Relaxed structures from a DFT study of an N vacancy near the interface of pseudomorphic Al0.25Ga0.75N on GaN(0001)

They can include metastable forms and reference structures, such as a clean host or a free molecule. Learned potentials proposed many of the starting structures, and made any amorphous part.

A periodic cell (Al20Ga140N159, net moment 1 μB), relaxed in HSE06:
319
Lattice="12.7344 0 0 0 11.0283 0 0 0 25.7721" pbc="T T T"
N -0.001 1.841 0.711
N 3.183 1.839 0.667
N 6.367 1.841 0.712
N 9.55 1.839 0.668
N 1.59 4.595 0.712
N 4.777 4.595 0.711
N 7.957 4.595 0.712
N 11.144 4.595 0.712
N 0 7.354 0.668
N 3.183 7.356 0.711
N 6.367 7.353 0.667
N 9.551 7.356 0.712
N 1.593 10.109 0.71
N 4.773 10.109 0.711
N 7.961 10.109 0.713
N 11.14 10.109 0.713
Ga 1.596 0.923 1.334
Ga 4.771 0.923 1.335
Ga 7.964 0.923 1.337
Ga 11.137 0.923 1.336
Ga 0 3.677 1.348
Ga 3.184 3.672 1.335
Ga 6.368 3.677 1.348
Ga 9.551 3.672 1.336
Ga 1.587 6.438 1.335
Ga 4.78 6.438 1.334
Ga 7.954 6.437 1.336
Ga 11.147 6.437 1.335
Ga 0 9.187 1.336
Ga 3.183 9.192 1.347
Ga 6.367 9.186 1.335
Ga 9.551 9.191 1.35
N 1.596 0.923 3.292
N 4.777 0.923 3.292
N 7.965 0.923 3.295
N 11.143 0.923 3.295
N 0.003 3.679 3.301
N 3.187 3.677 3.292
N 6.372 3.679 3.301
N 9.555 3.676 3.294
N 1.593 6.439 3.293
N 4.781 6.438 3.291
N 7.961 6.437 3.294
N 11.147 6.437 3.293
N 0.002 9.193 3.294
N 3.186 9.195 3.3
N 6.37 9.191 3.293
N 9.555 9.193 3.303
Ga 0.003 1.84 3.93
Ga 3.186 1.84 3.932
Ga 6.371 1.84 3.93
Ga 9.555 1.842 3.937
Ga 1.597 4.6 3.928
Ga 4.78 4.6 3.927
Ga 7.965 4.599 3.932
Ga 11.145 4.599 3.93
Ga 0.002 7.357 3.933
Ga 3.188 7.356 3.927
Ga 6.372 7.356 3.933
Ga 9.555 7.354 3.933
Ga 1.593 10.114 3.931
Ga 4.78 10.113 3.93
Ga 7.962 10.113 3.932
Ga 11.146 10.114 3.934
N 0.006 1.844 5.887
N 3.188 1.84 5.887
N 6.374 1.842 5.887
N 9.559 1.844 5.895
N 1.601 4.602 5.885
N 4.786 4.602 5.882
N 7.97 4.6 5.89
N 11.15 4.601 5.887
N 0.003 7.36 5.888
N 3.192 7.361 5.883
N 6.376 7.357 5.888
N 9.559 7.356 5.891
N 1.596 10.117 5.889
N 4.782 10.115 5.887
N 7.966 10.114 5.889
N 11.148 10.117 5.892
Ga 1.595 0.927 6.529
Ga 4.782 0.924 6.523
Ga 7.965 0.923 6.525
Ga 11.152 0.927 6.532
Ga 0.008 3.682 6.521
Ga 3.196 3.68 6.513
Ga 6.377 3.681 6.522
Ga 9.562 3.683 6.531
Ga 1.599 6.445 6.514
Ga 4.782 6.44 6.52
Ga 7.968 6.438 6.526
Ga 11.15 6.435 6.529
Ga 0.006 9.198 6.526
Ga 3.189 9.199 6.523
Ga 6.373 9.196 6.524
Ga 9.558 9.194 6.527
N 1.592 0.933 8.488
N 4.783 0.926 8.479
N 7.967 0.923 8.481
N 11.157 0.932 8.492
N 0.018 3.688 8.478
N 3.205 3.679 8.464
N 6.383 3.682 8.48
N 9.571 3.684 8.49
N 4.785 6.442 8.475
N 7.971 6.439 8.482
N 11.153 6.431 8.488
N 1.602 6.454 8.465
N 0.007 9.2 8.483
N 3.188 9.206 8.482
N 6.374 9.197 8.48
N 9.561 9.193 8.487
Ga 3.191 1.845 9.112
Ga 6.375 1.843 9.117
Ga 9.558 1.843 9.118
Ga 0.009 1.863 9.138
Ga 1.619 4.613 9.081
Ga 4.79 4.604 9.109
Ga 7.975 4.601 9.118
Ga 11.168 4.595 9.136
Ga 0.008 7.36 9.114
Ga 3.195 7.365 9.11
Ga 6.378 7.358 9.113
Ga 9.564 7.352 9.125
Ga 1.595 10.124 9.123
Ga 4.784 10.118 9.117
Ga 7.966 10.113 9.119
Ga 11.152 10.119 9.121
N 1.66 4.639 11.018
N 3.185 1.844 11.067
N 6.372 1.839 11.074
N 9.552 1.839 11.07
N 0.003 1.886 11.114
N 4.799 4.607 11.065
N 7.982 4.599 11.074
N 11.185 4.581 11.111
N 9.57 7.343 11.084
N 0.005 7.36 11.068
N 3.201 7.376 11.066
N 6.381 7.357 11.067
N 1.587 10.133 11.084
N 4.785 10.12 11.073
N 7.965 10.109 11.077
N 11.151 10.122 11.077
Ga 1.585 0.947 11.731
Ga 4.774 0.928 11.711
Ga 7.963 0.919 11.714
Ga 11.143 0.933 11.718
Ga 3.211 3.684 11.691
Ga 6.383 3.68 11.699
Ga 9.568 3.67 11.716
Ga 4.786 6.445 11.705
Ga 7.967 6.435 11.714
Ga 11.163 6.42 11.731
Ga 1.609 6.46 11.692
Ga 0.001 9.195 11.715
Ga 3.186 9.211 11.701
Ga 6.371 9.192 11.712
Ga 9.56 9.187 11.704
Ga 0.102 3.741 11.764
N 6.357 3.673 13.647
N 3.163 9.215 13.65
N 4.721 0.939 13.671
N 7.968 0.92 13.675
N 11.072 0.908 13.671
N 1.552 0.996 13.693
N 3.193 3.641 13.651
N 9.518 3.619 13.67
N 7.926 6.442 13.674
N 11.195 6.364 13.693
N 1.568 6.472 13.652
N 4.801 6.459 13.667
N 12.722 9.144 13.675
N 6.356 9.153 13.672
N 9.549 9.155 13.653
Ga 1.551 4.58 14.159
Al 3.156 1.847 14.272
Ga 6.349 1.836 14.287
Al 9.525 1.821 14.28
Ga 12.619 1.913 14.33
Ga 11.16 4.458 14.327
Ga 4.771 4.602 14.284
Ga 7.944 4.589 14.292
Ga 9.562 7.311 14.293
Al 12.731 7.333 14.274
Ga 3.182 7.369 14.284
Al 6.365 7.351 14.274
Ga 1.562 10.133 14.29
Ga 4.764 10.113 14.289
Ga 7.956 10.09 14.29
Ga 11.129 10.088 14.294
N 3.168 1.832 16.166
N 9.534 1.828 16.176
N 6.353 1.868 16.244
N 1.52 4.556 16.162
N 4.788 4.575 16.239
N 7.912 4.57 16.248
N 6.358 7.346 16.169
N 12.722 7.347 16.167
N 3.172 7.381 16.239
N 9.542 7.376 16.247
N 1.609 10.088 16.244
N 4.734 10.087 16.245
N 7.979 10.082 16.246
N 11.099 10.081 16.25
N 12.716 1.854 16.284
N 11.149 4.571 16.28
Ga 4.753 0.92 16.847
Ga 3.154 3.667 16.817
Al 6.349 3.67 16.843
Al 12.715 3.665 16.843
Ga 1.569 6.417 16.818
Ga 4.771 6.434 16.845
Al 3.171 9.184 16.84
Ga 6.355 9.176 16.849
Al 9.539 9.179 16.846
Ga 12.725 9.175 16.849
Ga 1.589 0.914 16.852
Ga 7.949 0.914 16.85
Ga 11.112 0.908 16.864
Ga 9.527 3.655 16.862
Ga 7.941 6.43 16.851
Ga 11.139 6.433 16.852
N 6.354 3.671 18.736
N 12.727 3.673 18.736
N 3.173 9.185 18.733
N 9.54 9.183 18.739
N 1.616 0.931 18.809
N 4.731 0.934 18.804
N 7.979 0.932 18.808
N 11.096 0.929 18.817
N 3.166 3.638 18.783
N 9.536 3.631 18.816
N 1.55 6.439 18.783
N 4.798 6.448 18.802
N 7.916 6.447 18.808
N 11.165 6.449 18.81
N 6.356 9.148 18.806
N 12.726 9.147 18.806
Al 3.173 1.838 19.402
Ga 6.355 1.841 19.41
Al 9.537 1.831 19.416
Ga 12.725 1.841 19.407
Ga 1.575 4.587 19.408
Ga 4.766 4.586 19.401
Ga 7.938 4.587 19.413
Ga 11.14 4.586 19.408
Al 6.357 7.348 19.408
Al 12.729 7.344 19.403
Ga 3.171 7.353 19.4
Ga 9.541 7.354 19.413
Ga 1.59 10.1 19.41
Ga 4.757 10.101 19.407
Ga 7.955 10.099 19.411
Ga 11.126 10.096 19.414
N 3.177 1.838 21.294
N 9.542 1.834 21.304
N 6.36 7.349 21.298
N 12.73 7.348 21.294
N 6.359 1.872 21.368
N 12.727 1.872 21.367
N 1.553 4.574 21.366
N 4.798 4.573 21.361
N 7.918 4.574 21.37
N 11.168 4.573 21.367
N 3.175 7.386 21.361
N 9.544 7.386 21.37
N 1.617 10.088 21.368
N 4.736 10.088 21.366
N 7.984 10.087 21.369
N 11.104 10.085 21.371
Ga 1.593 0.922 21.968
Ga 4.76 0.921 21.969
Ga 7.958 0.92 21.974
Ga 11.129 0.919 21.972
Ga 3.176 3.665 21.971
Al 6.358 3.674 21.971
Ga 9.543 3.665 21.972
Al 12.728 3.673 21.971
Ga 1.579 6.434 21.971
Ga 4.775 6.434 21.967
Ga 7.944 6.435 21.972
Ga 11.145 6.434 21.97
Al 3.177 9.186 21.97
Ga 6.359 9.179 21.971
Al 9.544 9.187 21.974
Ga 12.729 9.177 21.971
N 1.623 0.938 23.926
N 4.737 0.938 23.927
N 7.989 0.938 23.93
N 11.105 0.937 23.929
N 3.18 3.636 23.927
N 9.547 3.636 23.929
N 6.362 3.675 23.865
N 12.731 3.675 23.865
N 1.554 6.452 23.927
N 4.806 6.452 23.925
N 7.921 6.452 23.929
N 11.174 6.452 23.928
N 6.363 9.15 23.928
N 12.731 9.149 23.928
N 3.18 9.188 23.864
N 9.547 9.189 23.868
Al 3.18 1.837 24.539
Ga 6.363 1.842 24.53
Al 9.547 1.837 24.54
Ga 12.731 1.842 24.53
Ga 1.584 4.592 24.53
Ga 4.776 4.592 24.53
Ga 7.951 4.591 24.53
Ga 11.144 4.592 24.53
Ga 3.18 7.356 24.529
Al 6.364 7.351 24.539
Ga 9.548 7.356 24.531
Al 12.731 7.351 24.54
Ga 1.593 10.106 24.529
Ga 4.767 10.106 24.529
Ga 7.96 10.106 24.532
Ga 11.135 10.105 24.531

A periodic cell (Al20Ga140N159, charge -1), relaxed in HSE06:
319
Lattice="12.7344 0 0 0 11.0283 0 0 0 25.7721" pbc="T T T"
N 0 1.842 0.707
N 3.184 1.839 0.663
N 6.368 1.842 0.71
N 9.551 1.839 0.666
N 1.591 4.596 0.708
N 4.779 4.596 0.708
N 7.958 4.596 0.709
N 11.145 4.596 0.708
N 0 7.354 0.665
N 3.185 7.357 0.708
N 6.369 7.354 0.664
N 9.552 7.356 0.71
N 1.594 10.11 0.706
N 4.774 10.11 0.708
N 7.962 10.11 0.712
N 11.141 10.11 0.71
Ga 1.597 0.924 1.331
Ga 4.772 0.924 1.333
Ga 7.966 0.924 1.336
Ga 11.139 0.924 1.335
Ga 0.001 3.678 1.345
Ga 3.185 3.672 1.331
Ga 6.37 3.678 1.346
Ga 9.552 3.672 1.334
Ga 1.588 6.439 1.332
Ga 4.782 6.439 1.331
Ga 7.956 6.438 1.335
Ga 11.148 6.438 1.333
Ga 0.001 9.188 1.334
Ga 3.184 9.194 1.345
Ga 6.368 9.187 1.335
Ga 9.553 9.192 1.35
N 1.599 0.926 3.286
N 4.782 0.925 3.288
N 7.97 0.925 3.293
N 11.147 0.926 3.292
N 0.007 3.682 3.296
N 3.192 3.679 3.288
N 6.378 3.681 3.297
N 9.559 3.678 3.291
N 1.597 6.442 3.288
N 4.786 6.442 3.286
N 7.966 6.439 3.292
N 11.151 6.439 3.288
N 0.006 9.196 3.29
N 3.19 9.2 3.296
N 6.375 9.194 3.291
N 9.559 9.195 3.302
Ga 0.007 1.843 3.93
Ga 3.19 1.841 3.929
Ga 6.376 1.843 3.931
Ga 9.56 1.845 3.941
Ga 1.601 4.603 3.926
Ga 4.786 4.603 3.924
Ga 7.971 4.601 3.934
Ga 11.15 4.602 3.931
Ga 0.005 7.36 3.931
Ga 3.193 7.361 3.924
Ga 6.377 7.358 3.934
Ga 9.56 7.356 3.935
Ga 1.597 10.118 3.932
Ga 4.784 10.116 3.931
Ga 7.967 10.115 3.935
Ga 11.151 10.118 3.937
N 0.012 1.848 5.882
N 3.195 1.841 5.879
N 6.382 1.846 5.885
N 9.566 1.848 5.895
N 1.61 4.608 5.878
N 4.798 4.607 5.874
N 7.98 4.604 5.888
N 11.158 4.605 5.882
N 0.007 7.366 5.881
N 3.202 7.369 5.875
N 6.385 7.362 5.886
N 9.568 7.36 5.89
N 1.601 10.123 5.886
N 4.79 10.119 5.884
N 7.974 10.117 5.889
N 11.155 10.123 5.892
Ga 1.599 0.933 6.535
Ga 4.789 0.929 6.527
Ga 7.974 0.928 6.531
Ga 11.161 0.933 6.541
Ga 0.016 3.687 6.523
Ga 3.208 3.682 6.505
Ga 6.387 3.685 6.525
Ga 9.573 3.687 6.539
Ga 4.79 6.445 6.52
Ga 7.977 6.442 6.531
Ga 11.158 6.437 6.535
Ga 1.607 6.455 6.506
Ga 0.012 9.202 6.532
Ga 3.195 9.206 6.527
Ga 6.381 9.2 6.529
Ga 9.566 9.198 6.535
N 3.227 3.679 8.444
N 1.612 6.474 8.445
N 1.596 0.942 8.488
N 4.792 0.932 8.477
N 7.977 0.926 8.483
N 11.169 0.94 8.495
N 0.033 3.697 8.468
N 6.398 3.686 8.477
N 9.587 3.689 8.493
N 4.794 6.449 8.47
N 7.982 6.444 8.483
N 11.164 6.432 8.488
N 0.015 9.207 8.483
N 3.195 9.218 8.48
N 6.383 9.202 8.481
N 9.57 9.196 8.49
Ga 6.384 1.848 9.123
Ga 9.569 1.849 9.13
Ga 3.196 1.852 9.116
Ga 1.643 4.628 9.057
Ga 4.802 4.609 9.108
Ga 7.99 4.604 9.126
Ga 0.016 7.365 9.119
Ga 3.203 7.375 9.111
Ga 6.388 7.362 9.118
Ga 9.579 7.352 9.137
Ga 1.599 10.136 9.135
Ga 4.792 10.125 9.123
Ga 7.976 10.116 9.128
Ga 11.161 10.127 9.132
Ga 0.019 1.881 9.163
Ga 11.19 4.595 9.161
N 1.724 4.677 10.954
N 3.188 1.85 11.065
N 6.379 1.843 11.076
N 9.557 1.84 11.074
N 0.008 1.915 11.126
N 4.825 4.616 11.057
N 7.998 4.601 11.075
N 11.215 4.573 11.121
N 9.586 7.339 11.092
N 0.011 7.363 11.068
N 3.22 7.398 11.06
N 6.394 7.362 11.068
N 1.589 10.148 11.092
N 4.793 10.13 11.075
N 7.974 10.109 11.081
N 11.157 10.127 11.08
Ga 4.774 0.938 11.717
Ga 7.97 0.921 11.722
Ga 11.156 0.944 11.735
Ga 3.228 3.697 11.681
Ga 6.399 3.686 11.705
Ga 9.59 3.674 11.732
Ga 7.979 6.435 11.721
Ga 1.628 6.471 11.683
Ga 4.795 6.452 11.705
Ga 0.006 9.196 11.724
Ga 3.188 9.227 11.709
Ga 6.376 9.196 11.717
Ga 9.571 9.184 11.715
Ga 1.573 0.97 11.755
Ga 0.194 3.796 11.84
Ga 11.181 6.4 11.757
N 3.221 3.643 13.639
N 1.587 6.503 13.639
N 4.709 0.942 13.675
N 7.949 0.906 13.681
N 11.034 0.868 13.676
N 1.511 1.026 13.713
N 9.473 3.602 13.673
N 6.351 3.673 13.65
N 11.206 6.313 13.714
N 7.923 6.437 13.679
N 4.804 6.466 13.665
N 9.542 9.127 13.661
N 12.715 9.136 13.681
N 3.157 9.235 13.655
N 6.35 9.151 13.676
Ga 1.506 4.558 14.025
Ga 6.337 1.837 14.287
Al 9.508 1.809 14.282
Al 3.133 1.859 14.268
Ga 4.765 4.604 14.28
Ga 7.937 4.582 14.295
Al 6.365 7.349 14.275
Ga 9.579 7.276 14.296
Al 12.732 7.313 14.27
Ga 3.179 7.38 14.279
Ga 4.758 10.119 14.29
Ga 7.956 10.077 14.291
Ga 11.12 10.074 14.297
Ga 1.543 10.158 14.29
Ga 12.509 1.997 14.371
Ga 11.184 4.314 14.368
N 1.493 4.542 16.117
N 3.157 1.827 16.167
N 9.521 1.82 16.186
N 6.341 1.864 16.248
N 4.775 4.573 16.241
N 6.352 7.343 16.173
N 12.713 7.34 16.169
N 3.166 7.376 16.239
N 1.603 10.08 16.247
N 4.727 10.084 16.25
N 12.702 1.825 16.335
N 7.896 4.565 16.257
N 11.118 4.572 16.331
N 9.531 7.369 16.254
N 7.971 10.076 16.252
N 11.089 10.067 16.259
Ga 4.74 0.92 16.842
Ga 7.938 0.908 16.849
Ga 3.124 3.67 16.79
Al 6.333 3.667 16.842
Al 12.698 3.654 16.831
Ga 1.559 6.392 16.789
Ga 4.762 6.429 16.839
Ga 7.934 6.423 16.85
Al 3.161 9.178 16.836
Ga 6.347 9.172 16.847
Al 9.53 9.169 16.846
Ga 12.719 9.165 16.844
Ga 1.576 0.907 16.851
Ga 11.1 0.893 16.874
Ga 9.51 3.65 16.873
Ga 11.129 6.424 16.852
N 6.343 3.666 18.739
N 12.721 3.669 18.741
N 3.166 9.18 18.734
N 9.53 9.177 18.744
N 1.613 0.924 18.819
N 4.723 0.93 18.805
N 7.968 0.926 18.813
N 11.081 0.92 18.833
N 3.155 3.635 18.773
N 9.521 3.622 18.832
N 1.543 6.432 18.773
N 4.792 6.444 18.802
N 7.908 6.442 18.813
N 11.158 6.449 18.82
N 6.348 9.143 18.809
N 12.72 9.142 18.809
Al 3.164 1.837 19.395
Ga 6.346 1.837 19.406
Al 9.526 1.824 19.421
Ga 12.718 1.835 19.396
Ga 1.566 4.582 19.399
Ga 4.753 4.581 19.39
Ga 7.927 4.582 19.413
Ga 11.132 4.582 19.397
Ga 3.161 7.345 19.389
Al 6.349 7.343 19.405
Ga 9.534 7.349 19.412
Al 12.725 7.338 19.396
Ga 1.583 10.096 19.406
Ga 4.749 10.098 19.402
Ga 7.947 10.094 19.409
Ga 11.119 10.088 19.413
N 3.173 1.837 21.293
N 9.535 1.829 21.311
N 6.354 7.347 21.299
N 12.728 7.344 21.294
N 6.354 1.87 21.369
N 12.721 1.869 21.366
N 1.548 4.571 21.364
N 4.792 4.57 21.359
N 7.91 4.572 21.374
N 11.162 4.569 21.367
N 3.17 7.382 21.357
N 9.537 7.383 21.374
N 1.613 10.084 21.37
N 4.73 10.085 21.366
N 7.979 10.084 21.372
N 11.099 10.079 21.375
Ga 1.588 0.919 21.96
Ga 4.754 0.919 21.964
Ga 7.951 0.916 21.972
Ga 11.125 0.916 21.966
Ga 3.171 3.664 21.965
Al 6.351 3.671 21.968
Ga 9.538 3.663 21.967
Al 12.722 3.67 21.964
Ga 1.575 6.431 21.965
Ga 4.768 6.431 21.96
Ga 7.939 6.432 21.97
Ga 11.141 6.43 21.963
Al 3.172 9.183 21.965
Ga 6.354 9.176 21.967
Al 9.539 9.183 21.973
Ga 12.725 9.172 21.966
N 1.621 0.937 23.923
N 4.734 0.936 23.925
N 7.986 0.936 23.931
N 11.102 0.936 23.928
N 3.177 3.635 23.925
N 9.544 3.635 23.928
N 6.359 3.674 23.864
N 12.729 3.674 23.862
N 1.552 6.45 23.925
N 4.803 6.45 23.923
N 7.918 6.451 23.929
N 11.172 6.451 23.925
N 6.361 9.148 23.927
N 12.729 9.147 23.927
N 3.178 9.187 23.861
N 9.544 9.188 23.868
Al 3.178 1.836 24.535
Ga 6.36 1.841 24.528
Al 9.546 1.836 24.537
Ga 12.729 1.841 24.524
Ga 1.581 4.59 24.525
Ga 4.774 4.591 24.526
Ga 7.949 4.59 24.527
Ga 11.142 4.591 24.525
Ga 3.179 7.355 24.525
Al 6.361 7.35 24.536
Ga 9.546 7.354 24.527
Al 12.73 7.35 24.536
Ga 1.591 10.105 24.523
Ga 4.765 10.105 24.526
Ga 7.957 10.104 24.53
Ga 11.133 10.104 24.528

A periodic cell (Al20Ga140N159, charge -2, net moment 1 μB), relaxed in HSE06:
319
Lattice="12.7344 0 0 0 11.0283 0 0 0 25.7721" pbc="T T T"
N 0 1.842 0.705
N 3.184 1.839 0.66
N 6.368 1.842 0.707
N 9.551 1.839 0.663
N 1.59 4.596 0.705
N 4.779 4.596 0.706
N 7.958 4.596 0.707
N 11.145 4.596 0.706
N 0 7.354 0.661
N 3.184 7.357 0.705
N 6.368 7.354 0.661
N 9.551 7.356 0.708
N 1.594 10.11 0.704
N 4.774 10.11 0.706
N 7.962 10.11 0.71
N 11.141 10.11 0.708
Ga 1.597 0.924 1.332
Ga 4.772 0.924 1.333
Ga 7.966 0.924 1.337
Ga 11.138 0.924 1.335
Ga 0.001 3.678 1.346
Ga 3.185 3.672 1.332
Ga 6.37 3.678 1.347
Ga 9.552 3.672 1.335
Ga 1.588 6.439 1.332
Ga 4.782 6.439 1.332
Ga 7.956 6.438 1.335
Ga 11.148 6.438 1.333
Ga 0.001 9.188 1.334
Ga 3.184 9.194 1.345
Ga 6.368 9.187 1.335
Ga 9.552 9.192 1.351
N 1.6 0.926 3.286
N 4.782 0.925 3.288
N 7.97 0.925 3.293
N 11.147 0.926 3.291
N 0.008 3.682 3.296
N 3.193 3.679 3.287
N 6.379 3.681 3.297
N 9.56 3.678 3.29
N 1.597 6.442 3.288
N 4.787 6.442 3.286
N 7.967 6.439 3.291
N 11.151 6.439 3.288
N 0.006 9.196 3.29
N 3.19 9.2 3.296
N 6.375 9.194 3.291
N 9.559 9.195 3.302
Ga 0.007 1.843 3.932
Ga 3.191 1.841 3.931
Ga 6.376 1.843 3.933
Ga 9.56 1.845 3.942
Ga 1.602 4.603 3.927
Ga 4.786 4.603 3.925
Ga 7.972 4.601 3.935
Ga 11.15 4.602 3.932
Ga 0.005 7.36 3.933
Ga 3.194 7.361 3.926
Ga 6.378 7.358 3.936
Ga 9.56 7.357 3.936
Ga 1.597 10.118 3.933
Ga 4.785 10.116 3.932
Ga 7.967 10.115 3.936
Ga 11.151 10.118 3.938
N 0.012 1.848 5.884
N 3.195 1.841 5.881
N 6.382 1.846 5.887
N 9.566 1.849 5.896
N 1.61 4.608 5.88
N 4.798 4.607 5.877
N 7.98 4.604 5.891
N 11.158 4.605 5.884
N 0.007 7.366 5.883
N 3.202 7.369 5.877
N 6.385 7.362 5.889
N 9.567 7.36 5.892
N 1.601 10.123 5.888
N 4.79 10.12 5.887
N 7.973 10.118 5.891
N 11.154 10.123 5.894
Ga 1.599 0.933 6.536
Ga 4.789 0.929 6.528
Ga 7.974 0.928 6.533
Ga 11.161 0.933 6.542
Ga 0.016 3.687 6.524
Ga 3.207 3.683 6.507
Ga 6.387 3.686 6.526
Ga 9.573 3.687 6.54
Ga 4.79 6.445 6.521
Ga 7.977 6.442 6.533
Ga 11.158 6.437 6.537
Ga 1.607 6.455 6.508
Ga 0.012 9.203 6.534
Ga 3.195 9.207 6.528
Ga 6.381 9.2 6.53
Ga 9.566 9.198 6.536
N 3.227 3.679 8.447
N 1.613 6.474 8.448
N 1.597 0.942 8.491
N 4.793 0.932 8.481
N 7.977 0.926 8.487
N 11.169 0.94 8.499
N 0.034 3.696 8.471
N 6.398 3.686 8.48
N 9.588 3.69 8.496
N 4.795 6.449 8.473
N 7.983 6.444 8.487
N 11.165 6.432 8.492
N 0.015 9.207 8.487
N 3.195 9.218 8.484
N 6.383 9.202 8.484
N 9.571 9.196 8.494
Ga 6.385 1.848 9.124
Ga 9.569 1.849 9.131
Ga 3.196 1.852 9.117
Ga 1.643 4.628 9.058
Ga 4.802 4.609 9.11
Ga 7.991 4.604 9.127
Ga 0.017 7.365 9.12
Ga 3.203 7.375 9.111
Ga 6.388 7.362 9.12
Ga 9.58 7.352 9.138
Ga 1.6 10.136 9.136
Ga 4.792 10.125 9.124
Ga 7.977 10.116 9.129
Ga 11.162 10.127 9.133
Ga 0.019 1.88 9.163
Ga 11.191 4.595 9.162
N 1.722 4.677 10.956
N 6.378 1.843 11.08
N 9.557 1.841 11.077
N 0.008 1.914 11.128
N 3.187 1.85 11.068
N 4.824 4.616 11.06
N 7.998 4.601 11.078
N 11.215 4.573 11.124
N 9.586 7.338 11.096
N 0.011 7.363 11.071
N 3.219 7.398 11.063
N 6.393 7.362 11.072
N 1.588 10.148 11.095
N 4.793 10.13 11.079
N 7.973 10.109 11.085
N 11.157 10.127 11.084
Ga 4.774 0.938 11.717
Ga 7.97 0.921 11.723
Ga 11.156 0.944 11.735
Ga 3.227 3.697 11.682
Ga 6.398 3.686 11.706
Ga 9.591 3.674 11.732
Ga 7.979 6.435 11.721
Ga 1.628 6.471 11.684
Ga 4.794 6.452 11.706
Ga 0.005 9.196 11.724
Ga 3.188 9.227 11.709
Ga 6.376 9.196 11.717
Ga 9.571 9.184 11.715
Ga 1.573 0.97 11.756
Ga 0.192 3.793 11.84
Ga 11.181 6.4 11.757
N 3.219 3.645 13.641
N 1.587 6.502 13.641
N 4.708 0.942 13.677
N 7.949 0.906 13.684
N 11.034 0.868 13.678
N 1.51 1.027 13.715
N 9.473 3.603 13.676
N 6.35 3.673 13.652
N 11.206 6.312 13.716
N 7.923 6.437 13.682
N 4.804 6.466 13.668
N 9.542 9.127 13.663
N 12.715 9.136 13.684
N 3.157 9.235 13.657
N 6.35 9.152 13.678
Ga 1.5 4.556 14.025
Ga 6.337 1.837 14.286
Al 9.509 1.809 14.282
Al 3.132 1.859 14.267
Ga 4.764 4.605 14.279
Ga 7.937 4.582 14.294
Al 6.365 7.349 14.274
Ga 9.579 7.275 14.295
Al 12.732 7.313 14.27
Ga 3.179 7.38 14.278
Ga 4.758 10.12 14.29
Ga 7.956 10.077 14.29
Ga 11.119 10.073 14.296
Ga 1.543 10.158 14.289
Ga 12.508 2 14.368
Ga 11.188 4.313 14.367
N 1.494 4.543 16.12
N 3.157 1.827 16.167
N 9.521 1.82 16.186
N 6.341 1.864 16.248
N 4.776 4.573 16.241
N 6.352 7.343 16.173
N 12.713 7.339 16.169
N 3.166 7.377 16.239
N 1.603 10.08 16.248
N 4.727 10.085 16.25
N 12.702 1.826 16.334
N 7.896 4.565 16.257
N 11.118 4.572 16.332
N 9.532 7.369 16.254
N 7.971 10.076 16.252
N 11.089 10.067 16.259
Ga 1.576 0.907 16.849
Ga 4.739 0.92 16.841
Ga 7.937 0.909 16.848
Ga 3.124 3.671 16.789
Al 6.333 3.667 16.841
Al 12.698 3.654 16.83
Ga 1.559 6.392 16.788
Ga 4.761 6.429 16.837
Ga 7.934 6.423 16.849
Al 3.161 9.178 16.834
Ga 6.347 9.172 16.845
Al 9.53 9.169 16.845
Ga 12.719 9.165 16.843
Ga 11.1 0.893 16.872
Ga 9.51 3.65 16.872
Ga 11.13 6.424 16.852
N 6.343 3.666 18.737
N 12.721 3.669 18.738
N 3.166 9.18 18.731
N 9.53 9.178 18.741
N 1.613 0.923 18.816
N 4.723 0.93 18.804
N 7.968 0.926 18.811
N 11.081 0.92 18.831
N 3.155 3.634 18.772
N 9.521 3.622 18.83
N 1.543 6.432 18.772
N 4.792 6.444 18.8
N 7.908 6.442 18.811
N 11.158 6.449 18.819
N 6.348 9.143 18.807
N 12.72 9.142 18.807
Al 3.164 1.836 19.394
Ga 6.346 1.837 19.405
Al 9.526 1.824 19.419
Ga 12.718 1.835 19.395
Ga 1.567 4.582 19.397
Ga 4.753 4.581 19.39
Ga 7.927 4.582 19.412
Ga 11.132 4.582 19.396
Ga 3.161 7.346 19.387
Al 6.349 7.343 19.403
Ga 9.534 7.349 19.41
Al 12.725 7.339 19.395
Ga 1.584 10.095 19.405
Ga 4.749 10.097 19.401
Ga 7.947 10.094 19.408
Ga 11.119 10.088 19.412
N 3.172 1.837 21.289
N 9.535 1.829 21.307
N 6.354 7.346 21.295
N 12.728 7.344 21.29
N 6.353 1.87 21.366
N 12.721 1.869 21.363
N 1.548 4.571 21.361
N 4.792 4.57 21.356
N 7.91 4.571 21.371
N 11.162 4.569 21.364
N 3.17 7.383 21.354
N 9.537 7.383 21.371
N 1.613 10.083 21.366
N 4.73 10.085 21.363
N 7.979 10.083 21.369
N 11.099 10.079 21.372
Ga 1.588 0.919 21.96
Ga 4.753 0.919 21.963
Ga 7.951 0.916 21.971
Ga 11.125 0.916 21.966
Ga 3.171 3.663 21.964
Al 6.351 3.671 21.966
Ga 9.538 3.662 21.966
Al 12.722 3.67 21.962
Ga 1.574 6.431 21.964
Ga 4.769 6.431 21.959
Ga 7.938 6.432 21.969
Ga 11.141 6.43 21.962
Al 3.172 9.182 21.963
Ga 6.354 9.176 21.966
Al 9.539 9.183 21.972
Ga 12.725 9.172 21.966
N 1.621 0.937 23.92
N 4.734 0.936 23.922
N 7.986 0.936 23.928
N 11.102 0.936 23.924
N 3.178 3.634 23.922
N 9.544 3.634 23.925
N 6.359 3.674 23.86
N 12.729 3.674 23.858
N 1.552 6.45 23.922
N 4.804 6.45 23.919
N 7.918 6.451 23.926
N 11.172 6.451 23.922
N 6.361 9.148 23.924
N 12.729 9.147 23.924
N 3.178 9.187 23.858
N 9.544 9.188 23.864
Al 3.178 1.836 24.534
Ga 6.36 1.841 24.527
Al 9.546 1.836 24.536
Ga 12.729 1.841 24.524
Ga 1.581 4.59 24.525
Ga 4.774 4.591 24.526
Ga 7.948 4.59 24.527
Ga 11.142 4.591 24.525
Al 12.729 7.35 24.535
Ga 3.179 7.355 24.525
Al 6.361 7.35 24.535
Ga 9.546 7.355 24.527
Ga 1.591 10.105 24.523
Ga 4.765 10.104 24.526
Ga 7.957 10.104 24.53
Ga 11.133 10.104 24.528
